Relaxed crystal structures

Na2BaHfSi2O8 (P-3), relaxed in HSE06:
{"group": "P-3", "cell": {"a": 5.392, "c": 7.255}, "sites": [["Na", "2d", "1/3", "2/3", 0.284], ["Ba", "1a", 0, 0, 0], ["Hf", "1b", 0, 0, 0.5], ["Si", "2d", "1/3", "2/3", 0.7566], ["O", "2d", "1/3", "2/3", 0.975], ["O", "6g", 0.1157, 0.3464, 0.6725]]}

Li2BaHfSi2O8 (P-3), relaxed in HSE06:
{"group": "P-3", "cell": {"a": 5.097, "c": 7.276}, "sites": [["Li", "2d", "1/3", "2/3", 0.2352], ["Ba", "1a", 0, 0, 0], ["Hf", "1b", 0, 0, 0.5], ["Si", "2d", "1/3", "2/3", 0.7523], ["O", "2d", "1/3", "2/3", 0.9716], ["O", "6g", 0.0499, 0.3463, 0.6755]]}

Li2BaHfGe2O8 (P-3), relaxed in HSE06:
{"group": "P-3", "cell": {"a": 5.218, "c": 7.363}, "sites": [["Li", "2d", "1/3", "2/3", 0.2438], ["Ba", "1a", 0, 0, 0], ["Hf", "1b", 0, 0, 0.5], ["Ge", "2d", "1/3", "2/3", 0.7532], ["O", "2d", "1/3", "2/3", 0.986], ["O", "6g", 0.0325, 0.3313, 0.6736]]}

BaLa2Be2HfO8 (P-3), relaxed in HSE06:
{"group": "P-3", "cell": {"a": 5.506, "c": 6.896}, "sites": [["La", "2d", "1/3", "2/3", 0.3158], ["Ba", "1a", 0, 0, 0], ["Hf", "1b", 0, 0, 0.5], ["Be", "2d", "1/3", "2/3", 0.7752], ["O", "2d", "1/3", "2/3", 1.0046], ["O", "6g", 0.135, 0.3509, 0.6722]]}

BaBe2Al2HfO8 (P-3), relaxed in HSE06:
{"group": "P-3", "cell": {"a": 4.948, "c": 7.069}, "sites": [["Be", "2d", "1/3", "2/3", 0.2352], ["Ba", "1a", 0, 0, 0], ["Hf", "1b", 0, 0, 0.5], ["Al", "2d", "1/3", "2/3", 0.7652], ["O", "2d", "1/3", "2/3", 0.0102], ["O", "6g", -0.0125, 0.3318, 0.6819]]}

BaSr2Al2HfO8 (P-3), relaxed in HSE06:
{"group": "P-3", "cell": {"a": 5.65, "c": 7.163}, "sites": [["Sr", "2d", "1/3", "2/3", 0.3366], ["Ba", "1a", 0, 0, 0], ["Hf", "1b", 0, 0, 0.5], ["Al", "2d", "1/3", "2/3", 0.7811], ["O", "2d", "1/3", "2/3", 1.0184], ["O", "6g", 0.1582, 0.3411, 0.6703]]}

Tl2BaCa(PO4)2 (P-3m1), relaxed in HSE06:
{"group": "P-3m1", "cell": {"a": 5.688, "c": 7.585}, "sites": [["Tl", "2d", "1/3", "2/3", 0.3192], ["Ba", "1a", 0, 0, 0], ["Ca", "1b", 0, 0, 0.5], ["P", "2d", "1/3", "2/3", 0.7759], ["O", "2d", "1/3", "2/3", 0.9764], ["O", "6i", 0.1847, 0.8153, 0.7064]]}

BaSr2HfB2O8 (P-3m1), relaxed in HSE06:
{"group": "P-3m1", "cell": {"a": 5.321, "c": 7.009}, "sites": [["Sr", "2d", "1/3", "2/3", 0.2948], ["Ba", "1a", 0, 0, 0], ["Hf", "1b", 0, 0, 0.5], ["B", "2d", "1/3", "2/3", 0.7572], ["O", "2d", "1/3", "2/3", 0.9568], ["O", "6i", 0.1813, 0.8187, 0.6721]]}

BaSr2CdSi2O8 (P-3), relaxed in HSE06:
{"group": "P-3", "cell": {"a": 5.675, "c": 7.127}, "sites": [["Sr", "2d", "1/3", "2/3", 0.3338], ["Ba", "1a", 0, 0, 0], ["Cd", "1b", 0, 0, 0.5], ["Si", "2d", "1/3", "2/3", 0.7807], ["O", "2d", "1/3", "2/3", 0.0047], ["O", "6g", 0.1319, 0.3635, 0.6915]]}

Rb2BaHfSi2O8 (P-3m1), relaxed in HSE06:
{"group": "P-3m1", "cell": {"a": 5.593, "c": 7.701}, "sites": [["Rb", "2d", "1/3", "2/3", 0.2846], ["Ba", "1a", 0, 0, 0], ["Hf", "1b", 0, 0, 0.5], ["Si", "2d", "1/3", "2/3", 0.7345], ["O", "2d", "1/3", "2/3", 0.9407], ["O", "6i", 0.1734, 0.8266, 0.6598]]}

Li2BaHfSi2O8 (C2/m), relaxed in HSE06:
{"group": "C2/m", "cell": {"a": 9.42, "b": 5.452, "c": 7.041, "beta": 91.4}, "sites": [["Hf", "2a", 0, 0, 0], ["Ba", "2c", 0, 0, 0.5], ["Si", "4i", 0.3381, 0, 0.2651], ["O", "4i", 0.1807, 0, 0.1677], ["O", "4i", 0.3351, 0, 0.4922], ["O", "8j", 0.4308, 0.2336, 0.1873], ["Li", "4i", 0.6134, 0, 0.2571]]}

Li2BaHfSi2O8 (P312), relaxed in HSE06:
{"group": "P312", "cell": {"a": 5.13, "c": 7.095}, "sites": [["Ba", "1a", 0, 0, 0], ["Hf", "1b", 0, 0, 0.5], ["Si", "2h", "1/3", "2/3", 0.7635], ["Li", "2i", "2/3", "1/3", 0.7583], ["O", "1c", "1/3", "2/3", 0], ["O", "1e", "2/3", "1/3", 0], ["O", "6l", 0.0662, 0.3457, 0.6838]]}
